Relaxed structures: RbMg4Sb3

Hydrostatic pressure was applied to RbMg4Sb3. The atoms and the lattice relaxed at each pressure.

RbMg4Sb3 (P4/mmm), relaxed in optB86b-vdW (VASP):
{"group": "P4/mmm", "cell": {"a": 4.698, "c": 11.145}, "sites": [["Mg", "4i", 0, 0.5, 0.3352], ["Rb", "1a", 0, 0, 0], ["Sb", "1b", 0, 0, 0.5], ["Sb", "2h", 0.5, 0.5, 0.1931]]}

RbMg4Sb3 (P4/mmm), relaxed in vdW-DF2 (VASP):
{"group": "P4/mmm", "cell": {"a": 4.802, "c": 11.566}, "sites": [["Mg", "4i", 0, 0.5, 0.337], ["Rb", "1a", 0, 0, 0], ["Sb", "1b", 0, 0, 0.5], ["Sb", "2h", 0.5, 0.5, 0.2003]]}

RbMg4Sb3 (P4/mmm), relaxed in MS2 (VASP):
{"group": "P4/mmm", "cell": {"a": 4.697, "c": 11.3}, "sites": [["Mg", "4i", 0, 0.5, 0.3383], ["Rb", "1a", 0, 0, 0], ["Sb", "1b", 0, 0, 0.5], ["Sb", "2h", 0.5, 0.5, 0.2004]]}

RbMg4Sb3 (P4/mmm), relaxed in LC-ωPBE+SOC (our DFT code):
{"group": "P4/mmm", "cell": {"a": 4.669, "c": 11.231}, "sites": [["Mg", "4i", 0, 0.5, 0.3387], ["Rb", "1a", 0, 0, 0], ["Sb", "1b", 0, 0, 0.5], ["Sb", "2h", 0.5, 0.5, 0.2041]]}

RbMg4Sb3 (P4/mmm), relaxed in WC (SIESTA):
{"group": "P4/mmm", "cell": {"a": 4.701, "c": 11.123}, "sites": [["Mg", "4i", 0, 0.5, 0.3348], ["Rb", "1a", 0, 0, 0], ["Sb", "1b", 0, 0, 0.5], ["Sb", "2h", 0.5, 0.5, 0.1913]]}

RbMg4Sb3 (P4/mmm), at 2 GPa, relaxed in HSE06 (our DFT code):
{"group": "P4/mmm", "cell": {"a": 4.626, "c": 10.887}, "sites": [["Mg", "4i", 0, 0.5, 0.3341], ["Rb", "1a", 0, 0, 0], ["Sb", "1b", 0, 0, 0.5], ["Sb", "2h", 0.5, 0.5, 0.1909]]}

RbMg4Sb3 (P4/mmm), at 2 GPa, relaxed in PBEsol (our DFT code):
{"group": "P4/mmm", "cell": {"a": 4.598, "c": 10.705}, "sites": [["Mg", "4i", 0, 0.5, 0.3317], ["Rb", "1a", 0, 0, 0], ["Sb", "1b", 0, 0, 0.5], ["Sb", "2h", 0.5, 0.5, 0.1837]]}

RbMg4Sb3 (P4/mmm), at 2 GPa, relaxed in r2SCAN (our DFT code):
{"group": "P4/mmm", "cell": {"a": 4.63, "c": 10.884}, "sites": [["Mg", "4i", 0, 0.5, 0.3342], ["Rb", "1a", 0, 0, 0], ["Sb", "1b", 0, 0, 0.5], ["Sb", "2h", 0.5, 0.5, 0.1914]]}

RbMg4Sb3 (P4/mmm), at 2 GPa, relaxed in optB86b-vdW (VASP):
{"group": "P4/mmm", "cell": {"a": 4.612, "c": 10.788}, "sites": [["Mg", "4i", 0, 0.5, 0.3318], ["Rb", "1a", 0, 0, 0], ["Sb", "1b", 0, 0, 0.5], ["Sb", "2h", 0.5, 0.5, 0.1838]]}

RbMg4Sb3 (P4/mmm), at 2 GPa, relaxed in vdW-DF2 (VASP):
{"group": "P4/mmm", "cell": {"a": 4.7, "c": 11.15}, "sites": [["Mg", "4i", 0, 0.5, 0.3333], ["Rb", "1a", 0, 0, 0], ["Sb", "1b", 0, 0, 0.5], ["Sb", "2h", 0.5, 0.5, 0.1904]]}

RbMg4Sb3 (P4/mmm), at 2 GPa, relaxed in MS2 (VASP):
{"group": "P4/mmm", "cell": {"a": 4.611, "c": 10.866}, "sites": [["Mg", "4i", 0, 0.5, 0.3337], ["Rb", "1a", 0, 0, 0], ["Sb", "1b", 0, 0, 0.5], ["Sb", "2h", 0.5, 0.5, 0.1887]]}

RbMg4Sb3 (P4/mmm), at 2 GPa, relaxed in LC-ωPBE+SOC (our DFT code):
{"group": "P4/mmm", "cell": {"a": 4.59, "c": 10.852}, "sites": [["Mg", "4i", 0, 0.5, 0.3348], ["Rb", "1a", 0, 0, 0], ["Sb", "1b", 0, 0, 0.5], ["Sb", "2h", 0.5, 0.5, 0.1943]]}

RbMg4Sb3 (P4/mmm), at 2 GPa, relaxed in WC (SIESTA):
{"group": "P4/mmm", "cell": {"a": 4.618, "c": 10.757}, "sites": [["Mg", "4i", 0, 0.5, 0.3315], ["Rb", "1a", 0, 0, 0], ["Sb", "1b", 0, 0, 0.5], ["Sb", "2h", 0.5, 0.5, 0.182]]}

RbMg4Sb3 (P4/mmm), at 4 GPa, relaxed in HSE06 (our DFT code):
{"group": "P4/mmm", "cell": {"a": 4.558, "c": 10.618}, "sites": [["Mg", "4i", 0, 0.5, 0.3316], ["Rb", "1a", 0, 0, 0], ["Sb", "1b", 0, 0, 0.5], ["Sb", "2h", 0.5, 0.5, 0.1841]]}

RbMg4Sb3 (P4/mmm), at 4 GPa, relaxed in PBEsol (our DFT code):
{"group": "P4/mmm", "cell": {"a": 4.53, "c": 10.468}, "sites": [["Mg", "4i", 0, 0.5, 0.3296], ["Rb", "1a", 0, 0, 0], ["Sb", "1b", 0, 0, 0.5], ["Sb", "2h", 0.5, 0.5, 0.1775]]}

RbMg4Sb3 (P4/mmm), at 4 GPa, relaxed in r2SCAN (our DFT code):
{"group": "P4/mmm", "cell": {"a": 4.563, "c": 10.626}, "sites": [["Mg", "4i", 0, 0.5, 0.3319], ["Rb", "1a", 0, 0, 0], ["Sb", "1b", 0, 0, 0.5], ["Sb", "2h", 0.5, 0.5, 0.1851]]}

RbMg4Sb3 (P4/mmm), at 4 GPa, relaxed in optB86b-vdW (VASP):
{"group": "P4/mmm", "cell": {"a": 4.544, "c": 10.557}, "sites": [["Mg", "4i", 0, 0.5, 0.3298], ["Rb", "1a", 0, 0, 0], ["Sb", "1b", 0, 0, 0.5], ["Sb", "2h", 0.5, 0.5, 0.1781]]}

RbMg4Sb3 (P4/mmm), at 4 GPa, relaxed in vdW-DF2 (VASP):
{"group": "P4/mmm", "cell": {"a": 4.622, "c": 10.886}, "sites": [["Mg", "4i", 0, 0.5, 0.3313], ["Rb", "1a", 0, 0, 0], ["Sb", "1b", 0, 0, 0.5], ["Sb", "2h", 0.5, 0.5, 0.1844]]}

RbMg4Sb3 (P4/mmm), at 4 GPa, relaxed in MS2 (VASP):
{"group": "P4/mmm", "cell": {"a": 4.545, "c": 10.583}, "sites": [["Mg", "4i", 0, 0.5, 0.331], ["Rb", "1a", 0, 0, 0], ["Sb", "1b", 0, 0, 0.5], ["Sb", "2h", 0.5, 0.5, 0.1813]]}

RbMg4Sb3 (P4/mmm), at 4 GPa, relaxed in LC-ωPBE+SOC (our DFT code):
{"group": "P4/mmm", "cell": {"a": 4.528, "c": 10.6}, "sites": [["Mg", "4i", 0, 0.5, 0.3325], ["Rb", "1a", 0, 0, 0], ["Sb", "1b", 0, 0, 0.5], ["Sb", "2h", 0.5, 0.5, 0.188]]}

RbMg4Sb3 (P4/mmm), at 4 GPa, relaxed in WC (SIESTA):
{"group": "P4/mmm", "cell": {"a": 4.552, "c": 10.522}, "sites": [["Mg", "4i", 0, 0.5, 0.3294], ["Rb", "1a", 0, 0, 0], ["Sb", "1b", 0, 0, 0.5], ["Sb", "2h", 0.5, 0.5, 0.1761]]}

RbMg4Sb3 (P4/mmm), at 8 GPa, relaxed in HSE06 (our DFT code):
{"group": "P4/mmm", "cell": {"a": 4.452, "c": 10.277}, "sites": [["Mg", "4i", 0, 0.5, 0.329], ["Rb", "1a", 0, 0, 0], ["Sb", "1b", 0, 0, 0.5], ["Sb", "2h", 0.5, 0.5, 0.1759]]}

RbMg4Sb3 (P4/mmm), at 8 GPa, relaxed in PBEsol (our DFT code):
{"group": "P4/mmm", "cell": {"a": 4.422, "c": 10.167}, "sites": [["Mg", "4i", 0, 0.5, 0.3274], ["Rb", "1a", 0, 0, 0], ["Sb", "1b", 0, 0, 0.5], ["Sb", "2h", 0.5, 0.5, 0.1703]]}

RbMg4Sb3 (P4/mmm), at 8 GPa, relaxed in r2SCAN (our DFT code):
{"group": "P4/mmm", "cell": {"a": 4.458, "c": 10.284}, "sites": [["Mg", "4i", 0, 0.5, 0.3294], ["Rb", "1a", 0, 0, 0], ["Sb", "1b", 0, 0, 0.5], ["Sb", "2h", 0.5, 0.5, 0.1771]]}

RbMg4Sb3 (P4/mmm), at 8 GPa, relaxed in optB86b-vdW (VASP):
{"group": "P4/mmm", "cell": {"a": 4.436, "c": 10.256}, "sites": [["Mg", "4i", 0, 0.5, 0.3277], ["Rb", "1a", 0, 0, 0], ["Sb", "1b", 0, 0, 0.5], ["Sb", "2h", 0.5, 0.5, 0.1712]]}

RbMg4Sb3 (P4/mmm), at 8 GPa, relaxed in vdW-DF2 (VASP):
{"group": "P4/mmm", "cell": {"a": 4.502, "c": 10.541}, "sites": [["Mg", "4i", 0, 0.5, 0.3291], ["Rb", "1a", 0, 0, 0], ["Sb", "1b", 0, 0, 0.5], ["Sb", "2h", 0.5, 0.5, 0.1771]]}

RbMg4Sb3 (P4/mmm), at 8 GPa, relaxed in MS2 (VASP):
{"group": "P4/mmm", "cell": {"a": 4.44, "c": 10.232}, "sites": [["Mg", "4i", 0, 0.5, 0.3282], ["Rb", "1a", 0, 0, 0], ["Sb", "1b", 0, 0, 0.5], ["Sb", "2h", 0.5, 0.5, 0.1725]]}

RbMg4Sb3 (P4/mmm), at 8 GPa, relaxed in LC-ωPBE+SOC (our DFT code):
{"group": "P4/mmm", "cell": {"a": 4.427, "c": 10.279}, "sites": [["Mg", "4i", 0, 0.5, 0.3299], ["Rb", "1a", 0, 0, 0], ["Sb", "1b", 0, 0, 0.5], ["Sb", "2h", 0.5, 0.5, 0.1803]]}

RbMg4Sb3 (P4/mmm), at 8 GPa, relaxed in WC (SIESTA):
{"group": "P4/mmm", "cell": {"a": 4.446, "c": 10.226}, "sites": [["Mg", "4i", 0, 0.5, 0.3275], ["Rb", "1a", 0, 0, 0], ["Sb", "1b", 0, 0, 0.5], ["Sb", "2h", 0.5, 0.5, 0.1694]]}
